Relaxed surfaces of SnGe2S6 (Fdd2)

Miller indices refer to the conventional cell with roughly a = 11.9 Å, b = 22.9 Å, c = 7.0 Å. A slab's termination, or an adsorbate's site, needn't be the most stable one. Unless it was free, the lattice is the bulk crystal's, which may come from another functional.

A (111) slab (8 Ge, 24 S and 4 Sn atoms), relaxed in r2SCAN+rVV10 with the first 11 atoms held:
36
Lattice="6.8185 0 0 -1.7737 12.0634 0 0 0 25.6316" pbc="T T F"
S 1.302 2.208 10.669
Sn 3.666 2.702 10.746
S -0.316 10.636 10.738
S 4.867 0.666 11.274
Ge 2.521 5.698 12.192
S 3.982 4.103 12.696
S 0.47 5.221 12.936
S 3.207 7.648 12.982
S 1.468 10.908 13.781
S 4.877 11.029 13.812
S 1.572 2.209 14.677
S 4.115 6.924 7.247
S -1.089 8.2 7.235
S 6.515 0.207 7.975
S 3.106 0.451 8.015
S 4.842 3.73 8.894
Ge 4.24 5.834 9.236
Ge 2.996 11.757 9.289
Ge 1.374 0.37 9.431
Sn 5.2 9.079 9.439
S 2.84 9.575 9.606
S 2.133 5.856 9.997
S 5.537 6.974 10.616
Ge 0.819 4.255 14.891
Sn 2.018 7.669 15.1
Ge -0.26 10.336 15.092
Ge 3.163 11.008 15.245
S -0.347 8.116 15.259
S 5.771 4.397 16.003
S 2.305 5.45 16.155
S 4.886 0.82 16.423
Sn 0.439 1.328 16.631
S 3.181 9.209 16.567
S -0.231 11.258 17.099
Ge 0.258 4.897 17.914
S 0.941 2.766 18.475

A (110) slab (12 Ge, 36 S and 6 Sn atoms), relaxed in r2SCAN+rVV10:
54
Lattice="6.9553 0 0 0 13.0757 0 0 0 29.9611" pbc="T T F"
Ge 4.462 11.844 7.335
S 5.818 0.504 7.745
S 0.278 4.254 7.969
S 2.266 4.783 8.208
S 0.556 7.995 8.155
S 4.878 10.193 8.834
S 1.53 11.276 9.376
Ge 6.94 9.679 9.459
Sn 0.033 0.052 9.794
Sn 1.648 6.563 9.767
Ge 0.024 3.529 10.088
S 1.501 1.884 10.326
S 4.878 2.869 10.446
S 3.243 7.905 11.004
S 0.45 5.255 11.413
S 6.652 8.939 11.554
S 5.676 12.612 11.749
Ge 5.157 1.621 12.299
Ge 1.768 8.87 12.372
S 2.419 10.919 12.897
S 3.12 1.632 13.195
S 4.047 5.27 13.36
S 6.678 2.487 13.671
S 1.431 7.663 14.221
S 5.013 8.549 14.621
Ge 3.486 6.94 14.696
Sn 5.21 3.907 14.981
Sn 3.548 10.445 14.981
Ge 3.486 0.874 15.266
S 5.013 12.341 15.34
S 1.431 0.151 15.74
S 6.678 5.327 16.29
S 4.047 2.545 16.601
S 3.12 6.182 16.766
S 2.419 9.971 17.064
Ge 1.768 12.02 17.589
Ge 5.157 6.194 17.662
S 5.676 8.279 18.212
S 6.652 11.951 18.407
S 0.45 2.56 18.548
S 3.243 12.985 18.957
S 4.878 4.946 19.515
S 1.501 5.93 19.635
Ge 0.024 4.285 19.873
Sn 1.648 1.251 20.194
Sn 0.033 7.762 20.167
Ge 6.94 11.211 20.502
S 1.53 9.614 20.586
S 4.878 10.697 21.127
S 2.266 3.031 21.753
S 0.556 12.895 21.806
S 0.278 3.56 21.992
S 5.818 7.31 22.216
Ge 4.462 9.046 22.626

A (111) slab (8 Ge, 24 S and 4 Sn atoms), relaxed in r2SCAN+rVV10 with the first 13 atoms held:
36
Lattice="6.8185 0 0 -1.7737 12.0634 0 0 0 25.9175" pbc="T T F"
S 1.32 2.15 11.274
Ge -1.027 7.182 12.192
S 0.435 5.587 12.696
S 3.741 6.705 12.936
S -0.34 9.131 12.982
S 6.513 0.329 13.781
S 3.104 0.449 13.812
S 4.843 3.692 14.677
Ge 4.156 5.782 14.921
Sn 5.302 9.104 15.093
Ge 3.019 11.777 15.065
Ge 1.384 0.371 15.233
S 2.937 9.574 15.262
S 1.371 8.747 7.673
S 3 1.634 7.92
S 6.475 1.913 7.953
S 1.454 5.28 8.932
Ge 1.282 1.169 9.29
Ge 4.718 1.78 9.322
Ge 0.931 7.38 9.392
Sn 1.575 10.35 9.538
S -0.714 11.082 9.724
S 5.559 7.36 9.973
S 4.634 3.62 10.559
S 3.044 11.989 10.553
Sn 0.171 4.216 10.713
S 2.057 8.471 10.983
S 2.128 5.871 15.838
S 5.611 6.935 16.144
S 1.305 2.255 16.399
Sn 3.672 2.716 16.548
S -0.36 10.659 16.56
S 4.809 0.644 17.084
Ge 2.811 5.923 17.953
S 3.968 4.135 18.497
S 2.24 7.347 19.26

A (010) slab (8 Ge, 24 S and 4 Sn atoms), relaxed in r2SCAN+rVV10 with the first 20 atoms held:
36
Lattice="6.8185 0 0 -3.2711 5.9826 0 0 0 37.1559" pbc="T T F"
S -0.61 3.007 12.486
Sn 1.754 2.959 12.983
S 2.931 0.907 13.481
S 2.07 4.5 14.825
Ge 2.244 0.625 15.565
S 0.194 1.464 15.843
S -1.442 4.456 15.967
Ge 0.609 3.616 16.244
S 3.706 1.509 16.985
S 1.295 3.898 18.329
Sn 0.119 5.95 18.827
S 1.025 0.015 19.324
S 4.591 0.984 20.668
Ge -2.164 5.261 21.409
S -0.444 3.864 21.686
S 2.965 3.864 21.81
Ge 1.245 5.261 22.088
S 1.182 0.984 22.829
S 4.435 0.015 24.173
Sn 3.528 5.95 24.67
Sn 5.246 2.279 7.318
S 2.899 3.261 7.593
S -0.484 4.038 8.879
Ge 2.852 2.492 9.618
S 4.671 1.069 9.72
S 1.249 1.017 10.094
Ge -0.447 2.465 10.356
S 2.998 4.045 11.2
S 4.669 3.913 25.322
S 0.312 1.862 26.163
Ge 4.278 4.12 27.501
S 2.203 4.929 27.703
Ge 6.152 1.081 27.978
S -1.136 5.684 28.333
S 4.347 2.194 28.648
S 0.912 0.82 29.552

A (001) slab (12 Ge, 36 S and 6 Sn atoms), relaxed in r2SCAN+rVV10 with the first 23 atoms held:
54
Lattice="11.7299 0 0 -5.865 11.6866 0 0 0 25.0553" pbc="T T F"
S 6.445 2.86 10.618
S -0.58 8.827 10.618
Ge 4.253 2.582 10.942
Ge 1.612 9.104 10.942
Sn 2.932 5.843 10.96
S 3.807 0.497 11.534
S 2.058 11.189 11.534
S 9.377 2.984 12.356
S 3.447 4.002 12.447
S 2.418 7.685 12.447
S -3.512 8.703 12.356
Sn 5.865 0 12.699
Ge 7.186 3.261 12.68
Ge -1.321 8.425 12.68
S 6.739 5.346 13.273
S -0.874 6.341 13.273
S 0.58 2.86 14.095
S 5.285 8.827 14.095
S 6.379 1.841 14.186
S -0.514 9.845 14.186
Ge 10.118 2.582 14.419
Sn -2.932 5.843 14.438
Ge -4.253 9.104 14.419
S 0.524 2.81 7.191
S 5.341 8.877 7.191
Ge 10.13 2.663 7.866
Ge -4.265 9.023 7.866
S 9.665 0.534 8.065
S 8.862 4.215 8.1
S -2.997 7.472 8.1
S -3.8 11.152 8.065
S 3.553 2.96 8.856
S 2.312 8.727 8.856
Sn 0 0 9.216
Ge 1.379 3.256 9.194
Ge 4.486 8.431 9.194
S 0.893 5.332 9.764
S 4.972 6.355 9.764
S 0.517 1.849 10.695
S 5.348 9.838 10.695
S 9.679 0.482 14.96
S -3.815 11.204 14.96
S 3.39 3.574 15.872
S 9.233 3.963 15.914
S -3.369 7.724 15.914
S 2.475 8.113 15.872
Sn 0 0 16.131
Ge 1.21 3.301 16.201
Ge 4.655 8.386 16.201
Sn 2.932 5.843 16.593
S 0.665 5.229 17.182
S 5.2 6.458 17.182
S 0.54 1.782 17.652
S 5.325 9.905 17.652
